Relaxed structures from a DFT study of Ti(OtBu)4 adsorbed on α-cristobalite SiO2(101) with 4.9 single silanols per nm²

They can include metastable forms and reference structures, such as a clean host or a free molecule. Learned potentials proposed many of the starting structures, and made any amorphous part.

A slab (C16H52O68Si32Ti), relaxed in r2SCAN+rVV10 with the first 40 atoms held:
169
Lattice="12.8567 0 0 -2.0524 12.6918 0 0 0 32" pbc="T T F"
H 7.08 2.814 5
H 3.353 5.987 5
H -0.375 9.16 5
H 8.755 12.333 5
H 1.73 0.184 5.474
H 10.859 3.357 5.474
H 7.132 6.53 5.474
H 3.405 9.703 5.474
O 5.86 1.102 6.332
O 2.133 4.275 6.332
O 11.262 7.448 6.332
O 7.535 10.621 6.332
Si 6.589 2.542 6.355
Si 2.862 5.715 6.355
Si -0.866 8.888 6.355
Si 8.264 12.061 6.355
Si 2.254 0.294 6.843
O 9.267 0.518 6.773
Si 11.383 3.467 6.843
O 5.539 3.691 6.773
Si 7.656 6.64 6.843
O 1.812 6.864 6.773
Si 3.929 9.813 6.843
O 10.941 10.037 6.773
O 0 2.816 6.898
O 9.129 5.989 6.898
O 5.402 9.162 6.898
O 1.675 12.335 6.898
Si 5.232 0.017 7.345
O 2.383 1.84 7.29
Si 1.505 3.19 7.345
O 11.512 5.013 7.29
Si 10.634 6.363 7.345
O 7.785 8.186 7.29
Si 6.907 9.536 7.345
O 4.058 11.358 7.29
O 7.806 2.577 7.414
O 4.078 5.75 7.414
O 0.351 8.923 7.414
O 9.48 12.096 7.414
Si 10.777 11.239 7.847
Si 9.106 1.718 7.851
O 10.407 2.675 7.864
Si 5.376 4.892 7.859
O 6.682 5.844 7.865
Si 1.648 8.068 7.852
O 2.957 9.014 7.865
O -0.773 12.19 7.865
O 5.291 0.648 8.823
O 1.547 3.829 8.825
O 10.636 6.979 8.839
O 6.941 10.161 8.831
O 8.927 1.13 9.344
O 10.553 10.666 9.339
O 5.172 4.345 9.37
O 1.415 7.533 9.358
O 0.128 2.103 10.197
O 1.852 11.602 10.214
Si 4.651 0.345 10.267
Si 0.892 3.53 10.262
O 9.244 5.302 10.313
Si 10.017 6.726 10.306
O 5.57 8.436 10.264
Si 6.323 9.873 10.288
O 3.594 1.523 10.595
O -0.146 4.707 10.63
O 9.006 7.924 10.687
O 5.263 11.035 10.655
Si -1.747 10.841 10.846
Si 9.423 1.31 10.875
Si 5.655 4.486 10.912
Si 1.941 7.675 10.881
O 3.423 7.055 10.995
O -0.274 10.201 10.967
O 10.908 0.715 11.094
O 7.133 3.872 11.096
Si 12.453 1.081 11.344
O 9.509 2.867 11.287
O -1.613 12.398 11.262
O 5.816 0.381 11.385
O 2.052 3.521 11.391
Si 8.671 4.243 11.405
O 5.743 6.028 11.392
O 11.213 6.737 11.396
Si 4.945 7.43 11.375
O 2.053 9.213 11.384
O 7.494 9.914 11.398
Si 1.242 10.617 11.352
Si 3.363 2.639 11.742
O 8.405 0.482 11.816
O 4.632 3.639 11.844
Si -0.344 5.85 11.761
O 0.944 6.823 11.83
Si 8.824 9.085 11.81
O 10.108 10.063 11.845
Si 5.068 12.188 11.775
O 1.353 11.46 12.73
O -0.189 1.787 12.803
O 8.784 4.862 12.903
O 5.111 8.099 12.852
H 4.883 9.033 12.953
H 0.72 1.756 13.134
O 3.034 1.875 13.146
H 3.29 0.939 13.178
O -0.654 5.145 13.197
H 9.663 5.111 13.21
O 4.844 11.418 13.181
H -0.444 4.206 13.264
O 8.676 8.477 13.305
H -0.118 9.189 13.424
H 7.866 7.986 13.478
H 6.167 1.884 13.581
H 1.414 11.033 13.619
H 4.404 11.898 13.914
H 1.131 8.142 14.132
H 7.705 1.211 14.171
C 0.198 8.67 14.33
C 6.843 1.825 14.436
H 7.205 2.835 14.642
H -0.572 7.932 14.563
H -1.02 11.101 14.739
H 5.841 9.908 14.931
H 4.291 2.314 15.215
O 1.5 10.494 15.206
O 3.528 12.656 15.296
H 4.247 7.956 15.401
C 0.367 9.634 15.494
C 6.125 1.266 15.654
C -0.858 10.524 15.652
H 11.107 9.92 15.831
H 7.066 9.173 15.974
C 6.194 9.83 15.959
C 4.971 2.172 16.055
H 6.509 10.822 16.286
Ti 2.742 11.328 16.29
H 5.353 3.149 16.359
H 5.476 7.208 16.425
C 4.64 7.911 16.418
H 7.917 0.4 16.496
H -0.724 11.216 16.485
H 1.552 8.227 16.625
C 7.106 1.063 16.803
C 0.669 8.853 16.768
O 3.981 10.169 16.814
H 4.418 1.741 16.889
C 5.104 9.289 16.873
H -0.174 8.21 17.028
H 7.538 2.018 17.107
H 3.864 7.532 17.085
H 0.852 9.531 17.603
H 6.603 0.623 17.667
O 1.934 12.024 17.73
C 5.58 9.258 18.321
H 6.443 8.597 18.42
H 5.873 10.259 18.643
H -0.397 12.582 18.789
H 4.787 8.896 18.977
H -0.083 10.859 19.047
H 3.499 1.573 19.06
C 1.683 12.116 19.132
H 5.155 1.041 19.394
C 0.196 11.866 19.359
H 2.294 10.074 19.498
C 4.102 0.833 19.588
H 3.594 11.259 19.662
C 2.535 11.078 19.851
H -0.048 11.977 20.418
H 3.921 0.94 20.659
H 2.36 11.12 20.928

A slab (C16H52O68Si32Ti), relaxed in r2SCAN+rVV10 with the first 40 atoms held:
169
Lattice="12.8567 0 0 -2.0524 12.6918 0 0 0 32" pbc="T T F"
H 7.08 2.814 5
H 3.353 5.987 5
H -0.375 9.16 5
H 8.755 12.333 5
H 1.73 0.184 5.474
H 10.859 3.357 5.474
H 7.132 6.53 5.474
H 3.405 9.703 5.474
O 5.86 1.102 6.332
O 2.133 4.275 6.332
O 11.262 7.448 6.332
O 7.535 10.621 6.332
Si 6.589 2.542 6.355
Si 2.862 5.715 6.355
Si -0.866 8.888 6.355
Si 8.264 12.061 6.355
Si 2.254 0.294 6.843
O 9.267 0.518 6.773
Si 11.383 3.467 6.843
O 5.539 3.691 6.773
Si 7.656 6.64 6.843
O 1.812 6.864 6.773
Si 3.929 9.813 6.843
O 10.941 10.037 6.773
O 0 2.816 6.898
O 9.129 5.989 6.898
O 5.402 9.162 6.898
O 1.675 12.335 6.898
Si 5.232 0.017 7.345
O 2.383 1.84 7.29
Si 1.505 3.19 7.345
O 11.512 5.013 7.29
Si 10.634 6.363 7.345
O 7.785 8.186 7.29
Si 6.907 9.536 7.345
O 4.058 11.358 7.29
O 7.806 2.577 7.414
O 4.078 5.75 7.414
O 0.351 8.923 7.414
O 9.48 12.096 7.414
Si 9.107 1.718 7.845
Si 10.779 11.239 7.849
O 10.406 2.677 7.863
Si 5.378 4.891 7.851
O 6.679 5.847 7.864
Si 1.649 8.065 7.852
O 2.952 9.018 7.864
O -0.774 12.193 7.864
O 5.276 0.653 8.827
O 1.535 3.827 8.825
O 10.636 7.004 8.828
O 6.911 10.171 8.832
O 8.934 1.111 9.329
O 5.192 4.294 9.342
O 1.435 7.495 9.349
O 10.58 10.671 9.347
O 0.062 2.168 10.23
O 5.456 8.522 10.248
O 1.758 11.656 10.192
Si 4.595 0.381 10.259
Si 0.863 3.576 10.263
O 9.185 5.371 10.277
Si 9.986 6.779 10.288
Si 6.261 9.927 10.29
O 3.568 1.585 10.59
O -0.145 4.787 10.605
O 8.991 7.99 10.656
O 5.26 11.141 10.658
Si 9.403 1.357 10.855
Si 5.665 4.505 10.876
Si 1.938 7.684 10.877
Si 11.074 10.881 10.873
O 10.865 0.733 11.146
O 7.136 3.895 11.136
O 3.403 7.048 11.072
O -0.314 10.251 11.089
O 9.54 2.929 11.176
O 5.769 6.073 11.24
O 2.061 9.249 11.27
Si 1.228 10.63 11.335
O -1.648 12.448 11.25
O 5.717 0.374 11.421
Si 12.412 1.122 11.367
O 2.02 3.57 11.395
Si 8.684 4.284 11.373
O 11.17 6.774 11.391
Si 4.943 7.456 11.36
O 7.432 9.939 11.404
Si 3.347 2.708 11.735
O 8.321 0.629 11.806
O 4.612 3.712 11.823
Si -0.374 5.909 11.752
O 0.898 6.906 11.845
Si 8.767 9.118 11.803
O 10.035 10.125 11.844
Si 5.032 12.277 11.793
O -0.214 1.809 12.834
O 5.175 8.183 12.778
O 1.415 11.356 12.788
O 8.886 4.86 12.875
H 0.702 1.797 13.144
H 9.784 5.093 13.142
H 3.333 1.067 13.247
O 3.02 1.975 13.157
O -0.697 5.181 13.173
H 2.292 11.276 13.184
H -0.437 4.256 13.257
O 8.634 8.48 13.282
O 4.748 11.661 13.263
H 8.225 11.509 13.47
H 6.661 5.581 13.604
H 5.43 7.756 13.62
H 7.76 8.289 13.644
H 5.438 11.226 13.797
H 3.093 9.221 13.903
H 9.224 0.147 13.981
H 4.955 5.492 14.113
C 7.997 12.197 14.285
H 10.925 0.138 14.447
C 5.991 5.345 14.428
H 1.411 8.879 14.363
H 6.121 4.289 14.671
H 2.697 7.723 14.746
C 2.454 8.786 14.672
H 8.435 6.253 15.248
O 6.167 7.596 15.218
O 6.568 10.525 15.249
H 3.045 11.452 15.232
H 9.177 9.939 15.259
C 6.316 6.213 15.631
H 1.341 11.129 15.629
C 7.655 11.44 15.556
C 2.373 10.964 15.942
C 2.683 9.473 16.011
C 8.858 10.636 16.036
C 7.761 6.025 16.073
Ti 5.82 9.141 16.189
H 8.318 0.233 16.273
O 4.065 9.344 16.342
H 9.688 11.309 16.26
H 7.935 4.993 16.384
H 4.315 6.132 16.444
C 7.158 12.404 16.625
C 5.339 5.925 16.764
H 9.977 0.455 16.855
H 7.989 6.688 16.911
H 0.81 8.866 16.895
H 8.616 10.076 16.941
H 2.524 11.425 16.92
H 5.402 4.876 17.06
C 1.877 8.797 17.114
H 2.147 7.743 17.187
H 6.915 11.865 17.541
H 5.567 6.541 17.634
O 6.52 9.018 17.831
H 2.067 9.276 18.076
H 4.625 7.726 19.231
H 4.323 9.466 19.245
H 7.029 6.87 19.312
C 6.417 8.949 19.254
H 8.364 8.029 19.4
H 7.882 10.525 19.485
H 6.2 11.086 19.515
C 4.967 8.678 19.638
C 7.341 7.831 19.724
C 6.873 10.287 19.827
H 4.862 8.648 20.724
H 7.328 7.76 20.813
H 6.877 10.247 20.917

A slab (C16H52O68Si32Ti), relaxed in r2SCAN+rVV10 with the first 40 atoms held:
169
Lattice="12.8567 0 0 -2.0524 12.6918 0 0 0 32" pbc="T T F"
H 7.08 2.814 5
H 3.353 5.987 5
H -0.375 9.16 5
H 8.755 12.333 5
H 1.73 0.184 5.474
H 10.859 3.357 5.474
H 7.132 6.53 5.474
H 3.405 9.703 5.474
O 5.86 1.102 6.332
O 2.133 4.275 6.332
O 11.262 7.448 6.332
O 7.535 10.621 6.332
Si 6.589 2.542 6.355
Si 2.862 5.715 6.355
Si -0.866 8.888 6.355
Si 8.264 12.061 6.355
Si 2.254 0.294 6.843
O 9.267 0.518 6.773
Si 11.383 3.467 6.843
O 5.539 3.691 6.773
Si 7.656 6.64 6.843
O 1.812 6.864 6.773
Si 3.929 9.813 6.843
O 10.941 10.037 6.773
O 0 2.816 6.898
O 9.129 5.989 6.898
O 5.402 9.162 6.898
O 1.675 12.335 6.898
Si 5.232 0.017 7.345
O 2.383 1.84 7.29
Si 1.505 3.19 7.345
O 11.512 5.013 7.29
Si 10.634 6.363 7.345
O 7.785 8.186 7.29
Si 6.907 9.536 7.345
O 4.058 11.358 7.29
O 7.806 2.577 7.414
O 4.078 5.75 7.414
O 0.351 8.923 7.414
O 9.48 12.096 7.414
Si 10.78 11.239 7.848
Si 9.106 1.718 7.854
O 10.407 2.675 7.864
Si 5.376 4.894 7.859
O 6.682 5.844 7.865
Si 1.647 8.068 7.851
O 2.956 9.014 7.865
O -0.775 12.194 7.863
O 5.273 0.636 8.832
O 1.532 3.839 8.82
O 10.638 6.989 8.833
O 6.97 10.143 8.832
O 10.582 10.667 9.343
O 8.926 1.144 9.354
O 5.171 4.362 9.375
O 1.399 7.529 9.353
O 0.06 2.168 10.209
Si 4.617 0.372 10.279
Si 0.853 3.579 10.253
O 9.184 5.351 10.291
Si 9.979 6.764 10.286
O 5.474 8.506 10.267
Si 6.285 9.91 10.267
O 1.756 11.662 10.25
O 5.27 11.141 10.515
O 3.607 1.593 10.595
O -0.161 4.784 10.6
O 8.979 7.984 10.626
Si 9.393 1.351 10.892
Si 5.625 4.545 10.922
Si 1.905 7.704 10.879
Si 11.083 10.884 10.867
O 3.372 7.057 11.02
O 10.872 0.759 11.15
O 7.097 3.929 11.146
O -0.314 10.24 11.086
O -1.642 12.453 11.235
O 9.473 2.917 11.276
O 2.046 9.253 11.332
O 5.776 0.363 11.409
Si 12.423 1.129 11.359
O 2.01 3.568 11.382
Si 8.643 4.297 11.403
O 5.719 6.096 11.376
O 11.15 6.765 11.402
Si 4.887 7.482 11.386
O 7.422 9.92 11.418
Si 1.22 10.646 11.401
Si 3.33 2.704 11.735
Si 5.063 12.196 11.726
O 8.359 0.539 11.836
Si -0.388 5.901 11.752
O 0.878 6.903 11.841
Si 8.783 9.113 11.78
O 10.024 10.145 11.833
O 4.582 3.722 11.853
O -0.188 1.821 12.819
O 1.389 11.435 12.806
O 8.807 4.936 12.891
O 5.029 8.152 12.859
H 4.892 9.109 12.939
O 4.894 11.266 13.037
H 0.729 1.787 13.131
O 2.96 1.953 13.135
H -0.437 4.24 13.248
H 9.707 5.124 13.184
O -0.695 5.166 13.174
H 3.335 1.074 13.286
O 8.698 8.448 13.254
H 5.956 2.055 13.438
H 8.061 7.738 13.374
H 1.797 11.07 13.616
H 2.321 8.509 13.864
H 0.663 9.139 14.011
H 5.118 11.511 13.962
H 7.428 11.742 14.026
H 7.102 3.195 14.149
H 7.415 1.459 14.253
C 6.631 2.219 14.277
C 1.477 8.642 14.542
H 6.51 9.455 14.65
H 1.122 7.652 14.837
H 4.073 3.089 14.864
C 7.61 11.953 15.082
H 9.544 0.334 15.249
O 2.442 10.706 15.318
H 8.644 11.681 15.303
C 5.877 2.156 15.597
H 5.227 4.21 15.606
O 5.314 11.575 15.644
O 5.235 0.866 15.68
C 4.786 3.214 15.676
C 6.763 9.668 15.688
H 3.839 8.477 15.83
C 1.908 9.434 15.767
H 7.784 9.322 15.857
C 6.658 11.159 15.97
H -0.041 10.286 16.113
Ti 3.59 11.881 16.17
H 6.088 9.11 16.34
C 3.002 8.667 16.505
H 4.253 3.135 16.626
H 7.364 3.261 16.703
C 0.715 9.726 16.666
H 7.589 1.507 16.751
C 6.843 2.304 16.766
H 2.619 7.705 16.85
H 0.266 8.797 17.024
H 3.356 9.225 17.374
C 6.909 11.446 17.443
H 1.026 10.318 17.528
H 6.302 2.27 17.714
H 7.916 11.128 17.719
H 6.814 12.513 17.656
O 3.471 11.687 17.941
H 6.19 10.904 18.06
H 4.289 1.22 18.656
H 1.102 12.558 18.737
C 4.014 0.33 19.225
C 3.131 12.047 19.278
H 6.722 0.876 19.369
H 1.884 10.296 19.559
C 4.352 12.688 19.929
H 3.583 10.061 19.997
C 2.752 10.769 20.018
H 5.182 11.982 19.962
H 3.72 0.634 20.231
H 6.17 0.301 20.951
H 2.514 10.991 21.06

A slab (C16H52O68Si32Ti), relaxed in r2SCAN+rVV10 with the first 40 atoms held:
169
Lattice="12.8567 0 0 -2.0524 12.6918 0 0 0 32" pbc="T T F"
H 7.08 2.814 5
H 3.353 5.987 5
H -0.375 9.16 5
H 8.755 12.333 5
H 1.73 0.184 5.474
H 10.859 3.357 5.474
H 7.132 6.53 5.474
H 3.405 9.703 5.474
O 5.86 1.102 6.332
O 2.133 4.275 6.332
O 11.262 7.448 6.332
O 7.535 10.621 6.332
Si 6.589 2.542 6.355
Si 2.862 5.715 6.355
Si -0.866 8.888 6.355
Si 8.264 12.061 6.355
Si 2.254 0.294 6.843
O 9.267 0.518 6.773
Si 11.383 3.467 6.843
O 5.539 3.691 6.773
Si 7.656 6.64 6.843
O 1.812 6.864 6.773
Si 3.929 9.813 6.843
O 10.941 10.037 6.773
O 0 2.816 6.898
O 9.129 5.989 6.898
O 5.402 9.162 6.898
O 1.675 12.335 6.898
Si 5.232 0.017 7.345
O 2.383 1.84 7.29
Si 1.505 3.19 7.345
O 11.512 5.013 7.29
Si 10.634 6.363 7.345
O 7.785 8.186 7.29
Si 6.907 9.536 7.345
O 4.058 11.358 7.29
O 7.806 2.577 7.414
O 4.078 5.75 7.414
O 0.351 8.923 7.414
O 9.48 12.096 7.414
Si 9.106 1.718 7.849
Si 1.65 8.065 7.849
O 10.406 2.676 7.863
Si 5.378 4.891 7.851
O 6.679 5.848 7.864
O 2.952 9.02 7.865
Si 10.782 11.239 7.854
O -0.775 12.197 7.863
O 5.263 0.673 8.816
O 1.53 3.832 8.824
O 10.637 7 8.829
O 6.891 10.186 8.822
O 8.928 1.116 9.336
O 5.191 4.301 9.344
O 1.448 7.48 9.341
O 10.619 10.672 9.359
O 0.051 2.183 10.234
O 1.768 11.684 10.211
Si 4.589 0.418 10.252
Si 0.852 3.591 10.261
O 9.176 5.386 10.293
Si 9.982 6.79 10.289
O 5.465 8.545 10.281
Si 6.252 9.961 10.287
O 3.553 1.615 10.581
O -0.158 4.803 10.597
O 8.994 8.016 10.634
O 5.242 11.165 10.66
Si 9.396 1.363 10.866
Si 5.663 4.516 10.878
Si 1.947 7.686 10.867
Si -1.757 10.897 10.892
O 7.13 3.899 11.141
O 3.41 7.052 11.091
O 10.86 0.743 11.151
O 9.53 2.937 11.183
O 5.775 6.083 11.241
O 2.079 9.254 11.23
O -0.284 10.296 11.161
O -1.651 12.467 11.257
O 5.73 0.448 11.391
Si 12.404 1.138 11.373
O 2.006 3.595 11.397
Si 8.677 4.292 11.384
O 11.162 6.79 11.397
Si 4.949 7.466 11.376
O 7.453 10.001 11.366
Si 1.274 10.646 11.36
Si 3.335 2.734 11.732
Si -0.377 5.925 11.746
O 8.326 0.627 11.827
O 4.602 3.735 11.824
O 0.895 6.921 11.831
Si 8.767 9.151 11.772
Si 5.01 12.307 11.792
O 10.055 10.126 11.851
O -0.224 1.827 12.839
O 5.217 8.176 12.801
O 1.559 11.325 12.817
O 8.872 4.862 12.89
H 2.486 11.319 13.109
H 0.69 1.805 13.155
O 3.003 2.006 13.155
H 9.764 5.115 13.157
O -0.683 5.202 13.174
O 8.533 8.505 13.242
O 4.639 11.694 13.239
H 3.39 1.135 13.298
H -0.427 4.277 13.257
H 7.604 8.401 13.483
H 8.049 11.324 13.568
H 6.69 5.772 13.697
H 5.247 7.723 13.667
H 2.273 8.75 13.843
H 5.263 11.234 13.838
H 9.17 0.063 14.034
H 5.029 5.306 14.151
C 7.853 12.028 14.376
C 6.066 5.369 14.493
H 1.094 7.677 14.613
H 8.78 12.564 14.592
H 6.415 4.356 14.7
H 2.819 7.284 14.675
C 2.095 8.102 14.702
O 6.21 10.505 15.248
H 1.321 10.683 15.186
H 8.212 6.825 15.399
O 5.666 7.544 15.385
H 8.766 9.674 15.393
C 7.365 11.303 15.62
C 6.162 6.233 15.739
C 2.235 8.897 15.993
O 3.543 9.486 16.011
Ti 5.296 9.174 16.147
H 0.21 9.638 16.077
C 1.226 10.037 16.057
C 7.607 6.388 16.195
C 8.454 10.383 16.161
H 8.15 0.228 16.276
H 8.03 5.414 16.45
H 4.262 5.541 16.494
H 9.325 10.972 16.458
C 6.914 12.312 16.669
C 5.288 5.665 16.848
H 9.792 0.282 16.942
H 8.099 9.835 17.037
H 1.387 10.629 16.96
H 7.659 7.033 17.075
H 5.659 4.686 17.159
H 2.862 7.216 17.201
H 1.115 7.497 17.199
C 2.091 7.988 17.208
H 6.569 11.8 17.567
H 5.287 6.327 17.714
O 5.769 9.139 17.868
H 2.177 8.564 18.131
H 3.605 10.176 18.98
H 4.885 11.394 18.993
C 5.585 9.364 19.266
H 7.284 10.703 19.388
H 4.172 7.737 19.453
C 4.546 10.463 19.45
H 7.677 8.998 19.661
H 5.858 7.277 19.76
C 6.935 9.777 19.845
C 5.112 8.061 19.901
H 4.367 10.645 20.511
H 6.853 9.932 20.922
H 4.956 8.199 20.973

The free adsorbate (C16H36O4Ti), relaxed in r2SCAN+rVV10:
57
C16H36O4Ti
Ti -0.13 0.101 -0.445
C -0.215 0.009 3.104
C -1.23 0.881 2.374
C -2.654 0.413 2.658
C -1.065 2.348 2.759
O -1.009 0.774 0.975
H -0.318 -1.032 2.795
H 0.801 0.331 2.869
H -0.362 0.071 4.185
H -3.367 1.018 2.097
H -2.776 -0.63 2.363
H -2.883 0.501 3.722
H -0.052 2.687 2.539
H -1.253 2.49 3.825
H -1.767 2.965 2.196
C 1.74 -3.319 -0.117
C 2.241 -1.885 0.01
C 2.995 -1.464 -1.248
C 3.115 -1.72 1.249
O 1.114 -1.041 0.169
H 1.104 -3.415 -0.998
H 2.575 -4.016 -0.214
H 1.157 -3.593 0.764
H 2.346 -1.551 -2.122
H 3.874 -2.093 -1.402
H 3.319 -0.426 -1.165
H 4 -2.355 1.187
H 3.436 -0.681 1.344
H 2.552 -1.991 2.144
C 2.257 2.569 -0.015
C 1.317 2.668 -1.213
C 2.1 2.956 -2.489
C 0.251 3.733 -0.974
O 0.663 1.419 -1.395
H 2.778 3.514 0.152
H 1.693 2.322 0.888
H 3.001 1.788 -0.181
H 1.423 2.99 -3.343
H 2.835 2.168 -2.664
H 2.622 3.912 -2.417
H -0.43 3.776 -1.825
H -0.325 3.49 -0.08
H 0.707 4.717 -0.841
C -2.253 -2.625 -0.407
C -2.42 -1.592 -1.519
C -3.635 -0.709 -1.257
C -2.526 -2.277 -2.877
O -1.267 -0.761 -1.558
H -1.365 -3.232 -0.585
H -2.14 -2.125 0.558
H -3.122 -3.284 -0.353
H -4.551 -1.303 -1.23
H -3.728 0.042 -2.043
H -3.523 -0.195 -0.3
H -3.403 -2.926 -2.917
H -1.636 -2.881 -3.063
H -2.606 -1.53 -3.667
